Relaxed structures from a DFT study of interstitial H at the threading mixed (a+c) dislocation in GaN (P63mc)

They can include metastable forms and reference structures, such as a clean host or a free molecule. Learned potentials proposed many of the starting structures, and made any amorphous part.

The defect in the dipole's cell (Ga336HN336, charge -3), relaxed in r2SCAN:
673
Lattice="19.2073 -19.3712 2.4399 18.9034 19.3712 -3.2153 0 0 10.3674" pbc="T T T"
N 13.846 11.943 -1.962
N 21.74 9.212 -1.76
N 17.032 11.966 -1.761
N 23.375 11.991 -1.769
N 20.224 11.974 -1.702
N 15.706 14.816 -1.619
N 18.846 14.757 -1.569
N 21.988 14.759 -1.589
Ga 28.058 7.444 -1.533
Ga 13.739 10.104 -1.434
Ga 26.472 10.158 -1.375
N 20.671 17.539 -1.377
N 17.502 17.572 -1.362
Ga 15.329 7.268 -1.328
Ga 26.627 4.712 -1.187
Ga 24.929 7.421 -1.223
Ga 16.934 10.104 -1.197
Ga 23.325 10.155 -1.167
Ga 15.41 12.938 -1.166
Ga 24.968 12.914 -1.167
Ga 18.569 7.342 -1.116
Ga 21.773 7.387 -1.088
Ga 20.146 10.127 -1.109
Ga 23.506 4.654 -0.986
Ga 18.626 12.893 -1.045
Ga 21.814 12.905 -1.046
Ga 20.335 4.611 -0.935
Ga 17.268 15.685 -0.881
Ga 20.429 15.671 -0.873
Ga 32.181 1.218 -0.671
Ga 22.273 1.871 -0.704
Ga 19.108 18.449 -0.657
Ga 35.337 0.955 -0.609
N 32.579 4.778 -0.388
N 7.093 4.646 -0.264
Ga 12.847 0.54 -0.13
Ga 34.167 3.755 -0.131
N 10.369 4.576 -0.088
Ga 9.888 0.845 0.044
N 8.876 7.4 -0.043
Ga 3.583 0.922 0.08
Ga 6.745 0.917 0.061
N 10.552 10.204 0.149
N 29.571 4.795 0.226
Ga 16.779 -3.799 0.291
Ga 5.457 3.702 0.279
N 12.14 7.307 0.273
Ga 8.666 3.672 0.35
N 27.998 7.471 0.407
N 13.755 4.388 0.45
Ga 7.225 6.483 0.464
N 13.773 10.123 0.534
N 31.988 -4.632 0.586
Ga 11.938 3.581 0.582
N 15.355 7.253 0.642
N 26.428 10.183 0.569
N 12.212 -4.775 0.723
Ga 31.2 4.046 0.694
Ga 10.439 6.424 0.673
N 24.904 7.423 0.723
Ga 15.405 -6.591 0.818
N 26.596 4.7 0.754
N 18.582 7.322 0.846
N 16.954 10.104 0.768
N 20.144 10.131 0.848
N 23.303 10.167 0.783
N 15.435 12.949 0.805
N 24.925 12.947 0.782
N 10.661 -7.44 0.88
N 17.124 4.493 0.928
Ga 29.623 6.592 0.858
N 21.77 7.378 0.865
Ga 12.105 9.21 0.942
N 18.624 12.913 0.915
N 21.79 12.929 0.907
Ga 31.479 -6.329 1.039
N 28.622 2.015 1.04
N 20.352 4.583 1.024
N 23.508 4.639 0.963
Ga 28.038 9.267 1.049
N 33.524 -1.708 1.076
Ga 13.689 6.29 1.068
N 17.233 15.729 1.074
N 20.392 15.709 1.081
N 7.576 -7.389 1.241
Ga 13.852 -4.057 1.178
N 25.432 1.914 1.15
Ga 12.292 -6.587 1.329
N 9.246 -4.669 1.274
N 30.287 -0.543 1.251
N 32.218 1.329 1.269
N 15.987 1.647 1.334
N 19.138 1.784 1.296
N 22.289 1.848 1.251
Ga 28.204 3.836 1.335
Ga 26.517 6.531 1.278
Ga 15.311 9.152 1.271
Ga 24.9 9.247 1.337
Ga 13.749 12.024 1.253
N 19.081 18.495 1.297
N 27.243 -0.763 1.374
N 35.361 1.018 1.351
Ga 16.97 6.388 1.428
Ga 10.711 -9.246 1.49
N 6.197 -4.609 1.518
Ga 33.265 -3.643 1.498
N 29.072 -3.423 1.524
N 24.157 -0.9 1.493
Ga 20.201 6.448 1.548
Ga 23.38 6.485 1.495
Ga 18.537 9.192 1.451
Ga 21.74 9.224 1.472
Ga 16.978 11.973 1.456
Ga 20.195 11.973 1.525
Ga 23.371 11.989 1.466
N 11.205 -1.987 1.564
N 21.026 -0.955 1.587
Ga 15.565 3.526 1.566
Ga 25.125 3.753 1.608
Ga 21.951 14.746 1.643
Ga 15.55 14.79 1.601
N 8.074 -1.85 1.699
N 14.747 -1.367 1.686
N 17.868 -1.05 1.686
Ga 18.797 3.653 1.721
Ga 21.987 3.704 1.72
Ga 18.774 14.743 1.659
Ga 9.186 -6.508 1.783
N 22.943 -3.705 1.838
N 26.064 -3.655 1.768
N 4.925 -1.83 1.792
Ga 35.15 -0.879 1.803
Ga 32.093 -0.659 1.827
N 12.824 0.57 1.8
Ga 27.091 1.07 1.838
N 34.149 3.853 1.806
Ga 10.847 -3.825 1.852
Ga 23.929 0.962 1.936
Ga 30.313 1.368 1.892
Ga 17.459 17.529 1.862
Ga 20.633 17.514 1.85
N 19.827 -3.746 1.964
Ga 28.918 -1.654 2.007
N 3.612 0.946 2.035
N 6.77 0.942 2.015
N 9.9 0.883 1.995
Ga 20.776 0.915 2.016
N 23.081 -14.724 2.134
N 21.607 -6.493 2.133
N 24.798 -6.467 2.081
Ga 17.645 0.838 2.072
Ga 33.828 1.989 2.11
N 19.909 -14.726 2.198
N 24.837 -11.968 2.25
N 23.27 -9.233 2.227
N 28.063 -6.418 2.212
N 16.751 -3.882 2.226
Ga 7.793 -3.708 2.15
Ga 25.814 -1.781 2.171
Ga 14.646 0.582 2.236
N 5.482 3.722 2.237
N 21.637 -11.985 2.262
N 20.094 -9.255 2.334
N 26.496 -9.199 2.296
N 18.468 -6.543 2.34
Ga 4.673 -3.69 2.289
Ga 22.666 -1.836 2.277
N 8.693 3.701 2.313
N 16.788 -14.67 2.382
N 18.481 -11.978 2.424
Ga 27.822 -4.474 2.444
Ga 19.521 -1.881 2.385
Ga 12.874 -1.393 2.399
Ga 9.714 -1 2.395
N 7.244 6.493 2.424
Ga 24.586 -4.581 2.535
Ga 16.374 -2.036 2.508
Ga 3.371 -0.921 2.527
Ga 6.538 -0.926 2.475
N 11.961 3.597 2.534
N 31.087 3.802 2.511
Ga 19.618 -18.456 2.559
N 16.945 -9.262 2.603
Ga 21.447 -4.625 2.619
N 10.472 6.431 2.639
Ga 21.486 -15.685 2.738
N 15.348 -11.941 2.743
Ga 11.562 1.706 2.722
Ga 8.392 1.825 2.743
Ga 5.223 1.856 2.733
Ga 18.343 -15.689 2.845
Ga 23.239 -7.37 2.784
Ga 26.464 -7.299 2.826
N 15.344 -6.564 2.756
Ga 18.369 -4.688 2.821
Ga 2.053 1.846 2.759
N 29.558 6.549 2.795
Ga 20.072 -12.926 2.938
Ga 23.236 -12.903 2.852
Ga 21.706 -10.155 2.916
Ga 24.891 -10.112 2.891
Ga 20.088 -7.416 2.913
Ga 32.691 4.689 2.857
N 12.137 9.189 2.915
Ga 28.106 -10.089 3.048
N 13.8 -9.244 3.001
N 31.439 -6.351 2.985
N 13.729 -3.78 2.996
Ga 7.11 4.626 2.957
N 13.748 6.289 3.046
N 27.988 9.246 2.989
Ga 18.56 -10.173 3.102
Ga 10.367 4.542 3.124
Ga 16.945 -12.903 3.171
N 12.219 -11.898 3.184
Ga 16.974 -7.448 3.215
Ga 29.748 -7.244 3.207
N 26.461 6.495 3.222
Ga 8.864 7.403 3.172
N 15.365 9.125 3.239
N 13.848 11.962 3.214
N 12.227 -6.529 3.269
Ga 15.316 -4.728 3.313
N 28.107 3.758 3.272
N 24.875 9.233 3.283
Ga 15.425 -10.153 3.436
N 10.654 -9.208 3.431
N 33.252 -3.537 3.442
N 17.004 6.361 3.393
N 23.349 6.457 3.445
N 18.565 9.179 3.412
N 21.74 9.213 3.424
Ga 10.511 10.24 3.358
N 17.034 11.966 3.422
N 23.375 11.992 3.415
N 15.541 3.516 3.518
Ga 29.712 4.743 3.473
N 20.197 6.423 3.504
Ga 12.09 7.309 3.481
N 20.224 11.975 3.481
Ga 13.843 -12.818 3.584
N 25.059 3.709 3.554
N 15.69 14.81 3.555
N 18.838 14.757 3.615
N 21.985 14.759 3.595
Ga 13.851 -7.453 3.661
N 9.126 -6.464 3.726
N 18.767 3.618 3.681
N 21.939 3.664 3.674
Ga 13.782 4.425 3.681
Ga 28.058 7.445 3.651
Ga 13.738 10.115 3.749
N 10.749 -3.741 3.787
N 35.14 -0.822 3.757
N 32.1 -0.613 3.768
N 27.025 1.037 3.794
N 30.271 1.324 3.833
Ga 26.472 10.159 3.809
N 20.67 17.538 3.806
N 17.5 17.569 3.822
Ga 12.281 -10.117 3.858
N 23.86 0.917 3.892
Ga 15.327 7.272 3.856
Ga 12.362 -4.731 3.969
Ga 31.485 -4.375 3.973
N 28.832 -1.624 3.961
N 17.596 0.792 4.022
N 20.718 0.867 3.969
Ga 26.627 4.713 3.997
Ga 24.929 7.422 3.961
Ga 16.935 10.103 3.987
Ga 23.325 10.155 4.017
Ga 15.419 12.934 4.025
Ga 24.968 12.914 4.017
Ga 10.726 -7.423 4.125
N 7.727 -3.658 4.096
N 25.733 -1.825 4.13
N 33.839 2.07 4.062
Ga 17.091 4.548 4.142
Ga 18.568 7.342 4.068
Ga 21.772 7.387 4.096
Ga 20.146 10.127 4.075
Ga 18.627 12.893 4.139
Ga 21.814 12.905 4.138
N 4.623 -3.648 4.239
N 22.596 -1.887 4.231
N 14.608 0.55 4.169
Ga 20.335 4.612 4.249
Ga 23.506 4.655 4.198
N 19.46 -1.939 4.339
Ga 33.486 -1.773 4.3
N 12.82 -1.326 4.334
Ga 28.582 2.07 4.271
Ga 17.258 15.683 4.302
Ga 20.425 15.671 4.311
N 27.699 -4.565 4.417
N 6.485 -0.88 4.43
N 9.657 -0.949 4.354
Ga 25.416 1.936 4.38
N 19.647 -18.42 4.515
Ga 7.6 -7.392 4.483
Ga 9.275 -4.695 4.519
N 24.529 -4.629 4.49
N 16.367 -2.118 4.457
N 3.33 -0.878 4.481
Ga 30.282 -0.57 4.501
Ga 32.181 1.219 4.508
Ga 19.121 1.826 4.523
Ga 22.272 1.872 4.48
Ga 19.107 18.448 4.527
N 21.381 -4.673 4.569
Ga 27.254 -0.759 4.608
Ga 35.335 0.953 4.574
Ga 15.972 1.725 4.556
N 21.507 -15.662 4.692
N 23.201 -7.395 4.739
Ga 29.3 -3.46 4.667
Ga 24.158 -0.878 4.723
N 11.501 1.785 4.679
N 2.014 1.888 4.713
N 5.184 1.895 4.689
N 8.355 1.87 4.699
N 18.354 -15.651 4.794
N 23.242 -12.892 4.807
N 24.887 -10.121 4.85
N 26.439 -7.344 4.791
N 18.282 -4.749 4.764
Ga 6.185 -4.625 4.755
Ga 11.154 -2.074 4.798
Ga 21.017 -0.92 4.816
N 32.582 4.781 4.796
N 20.065 -12.909 4.887
N 21.685 -10.157 4.867
N 20.033 -7.44 4.861
Ga 8.042 -1.882 4.927
Ga 14.724 -1.282 4.925
Ga 17.857 -0.989 4.909
N 7.093 4.646 4.919
N 18.522 -10.172 5.047
N 28.125 -10.106 5.016
Ga 26.117 -3.624 4.982
Ga 4.892 -1.851 5.021
N 16.92 -12.873 5.113
Ga 22.95 -3.674 5.069
Ga 12.847 0.54 5.054
Ga 34.168 3.755 5.053
N 10.369 4.576 5.096
N 8.876 7.399 5.14
N 16.899 -7.478 5.157
N 29.756 -7.271 5.178
N 15.192 -4.82 5.25
Ga 19.828 -3.708 5.199
Ga 9.888 0.845 5.227
Ga 6.744 0.917 5.244
Ga 18.091 -17.519 5.264
Ga 24.797 -6.422 5.304
Ga 3.582 0.922 5.264
N 10.55 10.201 5.333
Ga 19.959 -14.764 5.432
Ga 23.115 -14.748 5.363
N 15.37 -10.163 5.377
Ga 21.617 -6.463 5.364
Ga 28.045 -6.341 5.415
N 29.569 4.795 5.41
N 13.784 -12.834 5.523
Ga 21.669 -11.993 5.495
Ga 24.85 -11.966 5.475
Ga 23.283 -9.212 5.457
Ga 26.49 -9.17 5.516
Ga 16.779 -3.799 5.474
Ga 5.457 3.702 5.463
Ga 8.666 3.672 5.534
N 12.14 7.306 5.456
Ga 16.861 -14.726 5.621
Ga 20.126 -9.244 5.571
N 13.774 -7.485 5.601
Ga 18.495 -6.513 5.581
N 13.755 4.388 5.634
Ga 7.225 6.483 5.647
N 27.997 7.47 5.591
Ga 18.535 -11.998 5.662
N 13.774 10.123 5.716
N 12.219 -10.138 5.797
Ga 16.996 -9.272 5.845
N 31.872 -4.559 5.839
Ga 11.938 3.581 5.765
N 15.356 7.253 5.825
N 26.428 10.183 5.753
N 12.211 -4.774 5.906
Ga 31.201 4.053 5.875
N 26.597 4.697 5.939
Ga 10.439 6.423 5.856
N 24.905 7.421 5.907
Ga 15.418 -11.977 5.984
Ga 15.405 -6.591 6.002
Ga 29.622 6.592 6.042
N 18.583 7.322 6.03
N 21.771 7.377 6.049
N 16.954 10.104 5.952
N 20.145 10.13 6.032
N 23.303 10.167 5.967
N 24.925 12.947 5.966
N 15.434 12.95 5.994
N 10.661 -7.44 6.064
N 17.125 4.493 6.111
N 23.51 4.636 6.147
Ga 12.107 9.209 6.124
N 18.625 12.912 6.099
N 21.79 12.928 6.091
Ga 13.858 -9.277 6.244
Ga 31.488 -6.324 6.219
N 28.626 2.009 6.225
N 20.353 4.582 6.208
Ga 28.038 9.266 6.232
N 33.526 -1.705 6.255
N 25.437 1.907 6.335
Ga 13.689 6.29 6.251
N 17.234 15.728 6.257
N 20.393 15.709 6.264
Ga 12.289 -11.941 6.427
N 7.576 -7.389 6.425
Ga 13.851 -4.057 6.362
N 30.296 -0.553 6.436
N 22.291 1.846 6.435
Ga 13.749 12.024 6.448
Ga 12.292 -6.587 6.513
N 9.246 -4.669 6.458
N 35.362 1.018 6.534
N 32.22 1.326 6.451
N 15.988 1.646 6.518
N 19.14 1.783 6.48
Ga 28.205 3.833 6.52
Ga 26.517 6.53 6.462
Ga 15.311 9.152 6.454
Ga 24.901 9.246 6.521
N 19.082 18.495 6.481
N 27.25 -0.782 6.553
Ga 16.97 6.387 6.612
Ga 18.538 9.192 6.635
Ga 16.979 11.973 6.643
Ga 23.371 11.989 6.649
Ga 10.711 -9.246 6.674
N 6.196 -4.609 6.702
Ga 33.266 -3.64 6.681
N 29.089 -3.428 6.674
N 11.205 -1.987 6.747
N 24.163 -0.903 6.676
Ga 15.566 3.525 6.75
Ga 20.202 6.448 6.732
Ga 23.381 6.484 6.679
Ga 21.74 9.223 6.655
Ga 20.196 11.972 6.709
N 21.029 -0.956 6.771
Ga 25.127 3.75 6.793
Ga 18.775 14.744 6.842
Ga 21.952 14.746 6.827
Ga 15.547 14.794 6.797
N 26.108 -3.653 6.945
N 8.074 -1.85 6.883
N 14.748 -1.367 6.87
N 17.87 -1.051 6.869
Ga 18.798 3.653 6.905
Ga 21.988 3.703 6.904
Ga 9.186 -6.508 6.967
Ga 10.846 -3.825 7.036
N 22.96 -3.703 7.023
H 30.033 -3.711 6.957
N 4.924 -1.83 6.976
Ga 35.151 -0.878 6.987
Ga 32.104 -0.652 7.015
N 12.824 0.57 6.984
Ga 27.096 1.065 7.023
N 34.149 3.851 6.99
Ga 17.461 17.528 7.045
Ga 20.634 17.514 7.034
N 19.834 -3.746 7.148
Ga 23.93 0.961 7.122
Ga 30.322 1.379 7.08
N 18.057 -17.463 7.219
Ga 28.906 -1.597 7.208
N 3.611 0.945 7.219
N 6.769 0.942 7.199
N 9.9 0.883 7.178
Ga 20.777 0.915 7.2
N 23.081 -14.724 7.318
N 21.611 -6.492 7.316
N 24.804 -6.463 7.264
Ga 7.793 -3.708 7.334
Ga 17.646 0.837 7.256
Ga 33.83 1.989 7.295
N 19.909 -14.726 7.382
N 21.637 -11.984 7.446
N 24.838 -11.967 7.433
N 23.272 -9.23 7.411
N 28.068 -6.412 7.387
N 16.754 -3.881 7.41
Ga 25.809 -1.779 7.364
Ga 14.647 0.582 7.42
N 5.481 3.722 7.421
N 20.096 -9.254 7.518
N 26.498 -9.198 7.479
N 18.47 -6.542 7.524
Ga 4.671 -3.69 7.473
Ga 22.668 -1.835 7.463
N 8.693 3.701 7.496
N 16.788 -14.67 7.565
N 18.482 -11.977 7.607
Ga 19.523 -1.881 7.569
Ga 12.874 -1.393 7.583
Ga 9.714 -1 7.579
N 7.244 6.492 7.608
Ga 19.618 -18.456 7.742
Ga 24.604 -4.578 7.718
Ga 27.786 -4.5 7.674
Ga 16.376 -2.036 7.692
Ga 3.371 -0.921 7.711
Ga 6.538 -0.927 7.658
N 11.961 3.596 7.718
N 31.086 3.796 7.69
N 16.946 -9.262 7.787
Ga 21.456 -4.624 7.803
N 10.472 6.429 7.822
Ga 21.486 -15.685 7.922
N 15.349 -11.94 7.927
N 15.345 -6.564 7.94
Ga 11.562 1.705 7.906
Ga 2.053 1.845 7.943
Ga 8.391 1.825 7.926
Ga 5.223 1.856 7.917
Ga 18.343 -15.689 8.028
Ga 23.236 -12.902 8.036
Ga 23.243 -7.366 7.968
Ga 26.468 -7.302 8.01
Ga 18.373 -4.687 8.004
Ga 32.69 4.685 8.04
N 29.559 6.547 7.979
Ga 20.072 -12.925 8.121
Ga 21.707 -10.153 8.1
Ga 24.892 -10.111 8.075
Ga 20.091 -7.414 8.097
Ga 7.109 4.625 8.14
N 12.137 9.183 8.098
Ga 28.106 -10.091 8.233
N 13.8 -9.244 8.184
N 31.443 -6.369 8.16
N 13.73 -3.78 8.18
N 13.748 6.286 8.23
N 27.989 9.245 8.172
Ga 18.561 -10.172 8.286
Ga 10.367 4.541 8.308
Ga 16.946 -12.902 8.355
N 12.22 -11.898 8.368
Ga 16.975 -7.447 8.398
Ga 29.758 -7.254 8.396
N 26.461 6.494 8.405
Ga 8.864 7.401 8.356
N 15.368 9.119 8.422
N 12.228 -6.529 8.452
Ga 15.318 -4.727 8.497
N 28.107 3.755 8.456
N 24.875 9.233 8.467
Ga 10.513 10.234 8.543
Ga 15.426 -10.153 8.62
N 10.654 -9.209 8.615
N 33.274 -3.519 8.616
N 17.006 6.359 8.577
N 23.349 6.457 8.628
N 18.566 9.179 8.595
N 15.541 3.515 8.702
N 25.06 3.707 8.738
Ga 29.712 4.74 8.657
N 20.198 6.423 8.688
Ga 12.09 7.305 8.665
Ga 13.844 -12.816 8.768
Ga 13.851 -7.452 8.845
N 9.126 -6.465 8.91
N 35.144 -0.818 8.942
N 18.767 3.617 8.864
N 21.94 3.663 8.858
Ga 13.782 4.423 8.865
Ga 12.281 -10.117 9.042
N 10.749 -3.741 8.97
N 32.103 -0.612 8.954
N 27.026 1.028 8.975
N 30.271 1.321 9.017
N 28.84 -1.642 9.14
N 23.861 0.914 9.076
Ga 12.363 -4.731 9.153
Ga 31.504 -4.371 9.158
N 17.596 0.791 9.206
N 20.718 0.866 9.153
N 33.839 2.07 9.246
Ga 10.727 -7.423 9.309
N 7.728 -3.658 9.279
N 25.737 -1.831 9.315
Ga 17.092 4.546 9.326
N 4.624 -3.649 9.423
N 22.597 -1.888 9.415
N 14.608 0.549 9.353
N 19.46 -1.939 9.522
Ga 33.493 -1.77 9.485
N 12.821 -1.326 9.518
N 9.657 -0.949 9.537
Ga 28.58 2.065 9.456
N 27.7 -4.583 9.612
N 16.367 -2.118 9.641
N 6.486 -0.88 9.614
Ga 25.418 1.932 9.564
N 19.647 -18.421 9.699
Ga 7.601 -7.392 9.667
Ga 9.275 -4.695 9.702
N 24.534 -4.629 9.669
N 3.33 -0.878 9.665
Ga 30.282 -0.576 9.689
Ga 15.973 1.724 9.74
Ga 19.121 1.826 9.706
N 21.382 -4.673 9.751
Ga 27.263 -0.769 9.807
N 21.506 -15.663 9.875
N 23.202 -7.395 9.923
N 18.282 -4.75 9.947
Ga 6.185 -4.625 9.939
Ga 24.161 -0.881 9.91
N 11.501 1.785 9.863
N 2.014 1.888 9.897
N 5.184 1.895 9.872
N 8.355 1.87 9.883
N 18.354 -15.652 9.978
N 23.242 -12.892 9.99
N 24.886 -10.123 10.033
N 20.033 -7.44 10.044
N 26.439 -7.349 9.975
Ga 29.304 -3.485 10.013
Ga 11.154 -2.074 9.982
Ga 21.018 -0.921 10
N 20.065 -12.909 10.071
N 21.685 -10.157 10.051
Ga 8.043 -1.882 10.11
Ga 14.724 -1.283 10.109
Ga 17.858 -0.99 10.092
N 18.522 -10.172 10.231
N 28.125 -10.108 10.2
Ga 26.123 -3.628 10.191
Ga 4.892 -1.851 10.204
N 16.92 -12.874 10.296
N 16.899 -7.478 10.341
Ga 22.953 -3.676 10.253
Ga 18.091 -17.519 10.448
N 29.758 -7.277 10.365
N 15.192 -4.82 10.433
Ga 19.829 -3.709 10.382
Ga 23.114 -14.749 10.546
Ga 21.618 -6.463 10.548
Ga 24.799 -6.422 10.488
Ga 19.958 -14.764 10.616
N 15.37 -10.164 10.561
Ga 23.284 -9.212 10.64
Ga 28.046 -6.353 10.613
N 13.784 -12.836 10.707
Ga 21.669 -11.993 10.678
Ga 24.849 -11.967 10.659
Ga 26.489 -9.173 10.702
Ga 16.86 -14.726 10.805
Ga 18.534 -11.998 10.846
Ga 20.126 -9.244 10.754
N 13.774 -7.486 10.784
Ga 18.495 -6.514 10.764
N 12.219 -10.139 10.981
Ga 16.996 -9.273 11.029
Ga 15.418 -11.978 11.168
Ga 13.858 -9.277 11.428
Ga 12.288 -11.941 11.61
N 18.058 -17.462 12.402
